Relaxed surfaces of Cu4MgSc3 (Im-3m)

Miller indices refer to the conventional cell with roughly a = 6.4 Å. A slab's termination, or an adsorbate's site, needn't be the most stable one. Unless it was free, the lattice is the bulk crystal's, which may come from another functional.

A (110) slab (12 Cu, 3 Mg and 9 Sc atoms), relaxed in r2SCAN with the first 8 atoms held:
24
Lattice="5.5653 0 0 -1.8551 5.247 0 0 0 26.2601" pbc="T T F"
Sc 0 0 11.994
Cu 2.783 0 11.994
Cu -0.928 2.624 11.994
Mg 1.855 2.624 11.994
Cu 0.928 1.312 14.266
Sc 3.71 1.312 14.266
Sc 0 3.935 14.266
Cu 2.783 3.935 14.266
Sc 1.855 2.624 7.367
Mg 0 0 7.505
Cu 2.783 0 7.663
Cu -0.928 2.624 7.663
Cu 1.006 1.423 9.625
Cu 2.704 3.824 9.625
Sc 3.734 1.295 9.738
Sc -0.024 3.952 9.738
Mg 0 0 16.424
Sc 1.855 2.624 16.547
Cu 2.783 0 16.664
Cu -0.928 2.624 16.664
Cu 0.844 1.194 18.574
Cu 2.866 4.053 18.574
Sc 3.662 1.346 18.867
Sc 0.048 3.901 18.867

A (211) slab (16 Cu, 4 Mg and 12 Sc atoms), relaxed in r2SCAN with the first 12 atoms held:
32
Lattice="5.5653 0 0 0 9.0881 0 0 0 25.394" pbc="T T F"
Sc 0 0 11.385
Cu 2.783 0 11.385
Mg 0 4.544 11.385
Cu 2.783 4.544 11.385
Cu 0.928 2.272 12.697
Sc 3.71 2.272 12.697
Cu 0.928 6.816 12.697
Sc 3.71 6.816 12.697
Mg 1.855 0 14.009
Cu 4.638 0 14.009
Sc 1.855 4.544 14.009
Cu 4.638 4.544 14.009
Sc 0.153 2.265 7.461
Cu 2.947 2.269 7.811
Sc 3.84 4.652 8.733
Mg 3.807 8.984 8.776
Cu 1.033 0.208 8.93
Cu 1.038 4.33 8.913
Cu 4.756 2.318 9.914
Sc 1.726 6.797 10.004
Sc 1.949 2.285 10.141
Cu 4.518 6.823 10.2
Cu 2.902 2.279 15.194
Sc 5.472 6.829 15.253
Sc 0.129 2.253 15.39
Cu 2.665 6.862 15.48
Cu 0.822 4.752 16.464
Cu 0.817 8.874 16.481
Mg 3.613 4.44 16.618
Sc 3.58 0.108 16.661
Cu 4.473 6.813 17.583
Sc 1.702 6.809 17.933

A (321) slab (24 Cu, 6 Mg and 18 Sc atoms), relaxed in r2SCAN with the first 16 atoms held:
48
Lattice="5.5653 0 0 -1.8551 13.8823 0 0 0 24.3462" pbc="T T F"
Mg 1.855 3.966 10.885
Cu 4.638 3.966 10.885
Cu 0.928 10.908 10.885
Sc 3.71 10.908 10.885
Sc 0 1.487 11.744
Cu 2.783 1.487 11.744
Cu -0.928 8.429 11.744
Sc 1.855 8.429 11.744
Sc 0 5.95 12.602
Cu 2.783 5.95 12.602
Cu -0.928 12.891 12.602
Mg 1.855 12.891 12.602
Cu 0.928 3.471 13.461
Sc 3.71 3.471 13.461
Sc 0 10.412 13.461
Cu 2.783 10.412 13.461
Sc 2.001 7.092 7.483
Mg 0.112 0.112 7.567
Cu 0.985 13.644 7.732
Cu -0.78 6.73 7.763
Sc 0.193 4.344 8.279
Sc 2.005 11.266 8.29
Cu 2.955 4.704 8.456
Cu -0.763 11.603 8.473
Sc 3.596 2.041 9.101
Mg -0.098 8.985 9.096
Cu 0.83 1.947 9.32
Cu 2.705 8.859 9.294
Cu 1.014 6.468 9.845
Cu 2.777 13.373 9.947
Sc 3.776 6.442 10.095
Sc 0.049 13.383 10.098
Sc 1.813 0.964 14.247
Mg 3.641 7.9 14.15
Cu 4.573 0.952 14.468
Cu 0.837 7.921 14.483
Cu 4.729 5.543 15.031
Cu 1.091 12.469 15.058
Sc 1.954 5.44 15.248
Sc 3.839 12.354 15.291
Cu -1.129 9.646 15.819
Cu 2.582 2.756 15.885
Mg -0.206 3.182 16.052
Sc 1.672 10.056 16.078
Cu 2.623 7.7 16.521
Cu 0.8 0.822 16.581
Sc -0.223 7.345 16.844
Sc 3.574 0.39 16.863

A (111) slab (24 Cu, 6 Mg and 18 Sc atoms), relaxed in r2SCAN with the first 16 atoms held:
48
Lattice="9.0881 0 0 4.5441 7.8705 0 0 0 25.1031" pbc="T T F"
Cu 2.272 1.312 11.16
Cu 6.816 1.312 11.16
Cu 4.544 5.247 11.16
Cu 9.088 5.247 11.16
Mg 4.544 2.624 12.088
Sc 9.088 2.624 12.088
Sc 6.816 6.559 12.088
Sc 11.36 6.559 12.088
Cu 0 0 13.015
Cu 4.544 0 13.015
Cu 2.272 3.935 13.015
Cu 6.816 3.935 13.015
Sc 2.272 1.312 13.943
Sc 6.816 1.312 13.943
Sc 4.544 5.247 13.943
Mg 9.088 5.247 13.943
Cu 6.848 3.954 7.84
Cu 11.328 3.954 7.84
Cu 9.088 7.833 7.84
Cu 0 0 7.875
Sc 2.237 1.291 8.364
Sc 6.851 1.291 8.364
Sc 4.544 5.288 8.364
Mg 9.088 5.247 8.459
Cu 4.544 2.624 8.8
Cu 9.088 2.649 9.244
Cu 6.838 6.546 9.244
Cu 11.338 6.546 9.244
Sc 4.544 0.077 10.296
Sc 2.339 3.897 10.296
Sc 6.749 3.897 10.296
Mg 0 0 10.367
Cu 4.544 2.624 14.853
Cu 9.088 2.599 15.006
Cu 6.795 6.571 15.006
Cu 11.381 6.571 15.006
Mg 0 0 15.752
Sc 6.837 3.947 15.826
Sc 11.339 3.947 15.826
Sc 9.088 7.846 15.826
Cu 2.215 1.279 16.589
Cu 6.874 1.279 16.589
Cu 4.544 5.313 16.589
Cu 9.088 5.247 16.689
Sc 9.088 2.547 17.632
Mg 4.544 2.624 17.557
Sc 6.75 6.597 17.632
Sc 11.426 6.597 17.632
